Relaxed structures: C2/c BiO2(111) on R-3m Th3N4(0001)

1 cell of BiO2(111) on 4 of Th3N4(0001), with [1-10] along [10-10]; the film is strained by +3.8% and −1.4% in the plane and −0.7% along its normal. The learned potential PET-MAD placed the film on the substrate, for up to three pairs of terminations. DFT then relaxed up to 6 Å on each side of the interface, with the rest of the substrate held and the rest of the film rigid, and the same atoms of each slab alone.

The interface (24 Bi, 32 N, 48 O and 24 Th atoms), relaxed in r2SCAN+rVV10:
128
Lattice="0 6.7065 0 -7.744 0 0 0 0 50.4" pbc="T T F"
N -5.825 1.102 7.005
N -1.953 1.102 7.005
N -3.889 4.456 7.005
N -0.017 4.456 7.005
Th -3.889 2.219 7.575
Th -0.017 2.219 7.575
Th -5.825 5.572 7.575
Th -1.953 5.572 7.575
N -5.803 3.352 9.398
N -1.931 3.352 9.398
N -7.739 6.705 9.398
N -3.867 6.705 9.398
Th -5.822 1.105 10.608
Th -1.95 1.105 10.608
Th -3.886 4.458 10.608
Th -0.014 4.458 10.608
N -3.872 2.236 11.791
N 0 2.236 11.791
N -5.808 5.589 11.791
N -1.936 5.589 11.791
Th -3.872 0 13.635
Th 0 0 13.635
Th -5.808 3.353 13.635
Th -1.936 3.353 13.635
N -5.808 1.118 14.211
N -1.936 1.118 14.211
N -3.872 4.471 14.211
N 0 4.471 14.211
N -3.872 0 16.087
N 0 0 16.087
N -5.808 3.353 16.087
N -1.936 3.353 16.087
Th -5.808 1.118 16.662
Th -1.936 1.118 16.662
Th -3.872 4.471 16.662
Th 0 4.471 16.662
N -3.872 2.236 18.506
N 0 2.236 18.506
N -5.808 5.589 18.506
N -1.936 5.589 18.506
Th -7.694 0.135 19.632
Th -1.991 3.282 19.565
Th -5.687 3.292 19.829
Th -3.926 6.65 19.812
N -5.798 1.178 20.537
N -2.021 1.1 20.939
N -3.627 4.247 20.913
N -0.101 4.836 21.201
N -0.709 3.775 21.624
N -7.595 5.857 22.021
Th -3.773 2.112 22.685
N -5.838 3.096 22.669
N -4.217 6.581 22.7
Th -2.269 5.57 22.834
Th -7.681 1.819 22.927
Th -5.736 5.163 23.594
O -1.906 0.999 23.919
O -3.526 4.103 24.01
O -6.602 0.564 24.502
O -0.414 3.565 24.574
O -5.596 5.042 26.001
Bi -1.824 2.911 26.058
Bi -5.965 2.388 26.275
Bi -7.735 6.106 26.331
Bi -3.664 5.911 26.431
O -4.176 1.196 26.625
O -0.377 1.617 26.85
O -0.974 4.387 27.411
O -6.722 6.62 28.047
O -6.002 2.598 28.315
O -3.708 4.964 28.305
O -1.765 6.686 28.952
O -2.192 2.626 29.14
Bi -0.128 1.356 29.343
Bi -5.878 4.745 29.316
Bi -1.883 4.67 29.444
Bi -4.095 1.47 29.577
O -0.022 4.247 30.229
O -4.853 3.266 30.555
O -5.643 6.465 30.71
O -2.608 4.87 31.453
O -3.394 1.359 31.614
O -0.478 0.382 31.935
O -6.158 1.949 32.699
Bi -4.375 3.177 32.677
Bi -6.245 6.582 32.73
Bi -2.373 6.581 32.729
Bi -0.367 3.28 32.784
O -6.334 4.511 32.765
O -4.269 6.079 33.522
O -1.357 5.097 33.847
O -2.147 1.59 34.003
O -6.855 6.701 34.746
O -7.641 3.19 34.907
O -4.725 2.213 35.228
Bi -6.62 1.706 36.022
Bi -2.749 1.707 36.023
O -2.661 3.78 35.991
Bi -0.879 5.008 35.97
Bi -4.614 5.111 36.076
O -2.837 6.343 36.058
O -0.772 1.203 36.814
O -5.604 0.222 37.14
O -6.394 3.421 37.295
O -3.359 1.826 38.039
O -4.144 5.021 38.2
O -1.228 4.044 38.52
Bi -5.123 0.162 39.264
Bi -1.12 0.229 39.345
O -7.068 1.478 39.343
Bi -3.121 3.535 39.29
Bi -7.001 3.55 39.308
O -6.914 5.628 39.318
O -5.007 3.095 40.156
O -2.168 2.086 40.487
O -2.789 5.298 40.493
O -0.719 0.198 41.442
O -7.381 3.633 41.39
O -5.3 5.971 41.747
Bi -5.623 2.573 42.547
Bi -3.26 5.496 42.486
Bi -1.5 2.046 42.584
Bi -7.227 5.693 42.723
O -3.63 3.512 42.833
O -3.186 0.729 43.089
O -1.38 4.919 43.285
O -7.175 0.857 43.596
O -6.31 4.167 43.786

The strained slab of C2/c BiO2(111) alone (24 Bi and 48 O atoms), relaxed in r2SCAN+rVV10:
72
Lattice="0 6.7065 0 -7.744 0 0 0 0 32" pbc="T T F"
O -3.417 4.387 6.57
O -2.475 1.001 6.74
O -0.598 3.635 7.113
O -6.578 1.116 7.307
Bi -2.5 2.86 7.626
O -6.082 5.038 7.565
Bi -4.107 5.949 7.832
Bi -0.526 6.557 7.772
Bi -6.46 3.06 7.885
O -4.432 2.556 8.577
O -1.312 1.639 8.955
O -2.416 4.864 8.993
O -6.934 3.232 9.879
O -7.615 6.441 9.901
O -4.754 5.452 10.246
O -2.684 0.335 11.03
Bi -0.887 1.573 11.039
Bi -4.633 1.66 11.104
O -2.854 2.896 11.1
Bi -6.646 4.989 11.076
Bi -2.766 4.968 11.073
O -0.795 4.481 11.852
O -5.626 3.499 12.178
O -6.416 6.698 12.333
O -3.381 5.103 13.076
O -4.167 1.592 13.238
O -1.251 0.615 13.558
O -6.931 2.182 14.322
Bi -5.149 3.41 14.301
Bi -7.019 0.109 14.353
Bi -3.146 0.108 14.353
Bi -1.14 3.513 14.407
O -7.107 4.745 14.389
O -5.042 6.312 15.145
O -2.13 5.33 15.471
O -2.92 1.823 15.626
O -7.628 0.228 16.369
O -0.67 3.423 16.531
O -5.498 2.446 16.851
Bi -7.393 1.939 17.645
Bi -3.522 1.941 17.646
O -3.434 4.014 17.615
Bi -1.652 5.241 17.594
Bi -5.387 5.344 17.7
O -3.611 6.576 17.681
O -1.545 1.437 18.438
O -6.377 0.455 18.763
O -7.167 3.654 18.919
O -4.132 2.059 19.662
O -4.918 5.255 19.823
O -2.001 4.278 20.144
Bi -5.896 0.395 20.888
Bi -3.894 3.769 20.913
Bi -0.03 3.784 20.931
O -7.687 5.861 20.941
Bi -1.893 0.462 20.969
O -0.097 1.711 20.966
O -5.78 3.329 21.779
O -2.941 2.32 22.11
O -3.562 5.531 22.117
O -0.41 3.867 23.013
O -1.492 0.431 23.066
O -6.073 6.205 23.37
Bi -4.033 5.73 24.109
Bi -2.273 2.279 24.207
Bi -6.396 2.807 24.17
Bi -0.256 5.927 24.346
O -4.403 3.746 24.456
O -3.959 0.963 24.713
O -2.153 5.152 24.908
O -0.204 1.09 25.22
O -7.083 4.4 25.41
